Relaxed structures: I4/mmm NbGa3(112) on R-3m GeSb2Te4(0001)

3 cells of NbGa3(112) on 5 of GeSb2Te4(0001), with [1-31] along [10-10]; the film is strained by +1.0% and −4.9% in the plane and +0.9% along its normal. The learned potential PET-MAD placed the film on the substrate, for up to three pairs of terminations. DFT then relaxed up to 6 Å on each side of the interface, with the rest of the substrate held and the rest of the film rigid, and the same atoms of each slab alone.

The strained slab of I4/mmm NbGa3(112) alone (54 Ga and 18 Nb atoms), relaxed in r2SCAN+rVV10:
72
Lattice="0 7.3783 0 -10.6496 -3.6891 0 0 0 25.6" pbc="T T F"
Ga -8.886 -0.425 6.645
Ga -1.786 -0.424 6.645
Ga -5.336 3.265 6.645
Ga -4.508 -1.397 6.935
Ga -8.057 2.292 6.935
Ga -0.958 2.292 6.934
Ga -9.786 -3.276 6.964
Ga -6.236 0.413 6.964
Ga -2.686 4.102 6.964
Nb -7.128 -2.296 7.198
Nb -3.579 1.393 7.198
Nb -0.029 5.083 7.198
Ga -8.865 -2.233 9.305
Ga -6.091 -1.222 9.305
Ga -10.616 -0.407 9.279
Ga -3.517 -0.407 9.279
Ga -5.315 1.456 9.305
Ga -9.64 2.467 9.305
Ga -2.541 2.467 9.305
Ga -7.067 3.282 9.279
Ga -1.765 5.145 9.305
Nb -7.991 0.495 9.35
Nb -0.891 0.495 9.35
Nb -4.441 4.185 9.35
Ga -10.575 -2.162 11.61
Ga -7.916 -1.253 11.624
Ga -9.712 0.591 11.619
Ga -2.612 0.591 11.619
Ga -7.025 1.527 11.611
Ga -4.366 2.436 11.624
Ga -6.162 4.28 11.619
Ga -3.475 5.217 11.611
Ga -0.816 6.125 11.624
Nb -5.264 -0.331 11.668
Nb -8.814 3.358 11.668
Nb -1.714 3.358 11.668
Nb -9.642 -1.184 13.938
Ga -6.98 -0.262 13.934
Ga -4.319 0.659 13.939
Ga -8.752 1.584 13.945
Ga -1.652 1.584 13.945
Nb -6.092 2.505 13.938
Ga -10.53 3.427 13.934
Ga -3.43 3.427 13.934
Ga -7.869 4.348 13.939
Ga -0.769 4.348 13.939
Ga -5.202 5.273 13.945
Nb -2.542 6.194 13.938
Nb -6.913 -1.998 16.213
Nb -10.463 1.691 16.213
Nb -3.364 1.691 16.213
Ga -9.593 -2.961 16.267
Ga -4.294 -1.093 16.262
Ga -8.798 -0.266 16.262
Ga -1.698 -0.266 16.262
Ga -6.043 0.728 16.267
Ga -7.844 2.596 16.262
Ga -0.744 2.596 16.262
Ga -5.248 3.423 16.262
Ga -2.493 4.417 16.267
Nb -7.778 0.833 18.383
Nb -0.678 0.834 18.383
Nb -4.228 4.523 18.383
Ga -8.667 -1.909 18.577
Ga -10.42 -0.11 18.601
Ga -3.32 -0.11 18.601
Ga -5.117 1.78 18.577
Ga -6.87 3.579 18.601
Ga -1.567 5.469 18.577
Ga -6.036 -1.044 19.024
Ga -9.586 2.645 19.024
Ga -2.486 2.645 19.024
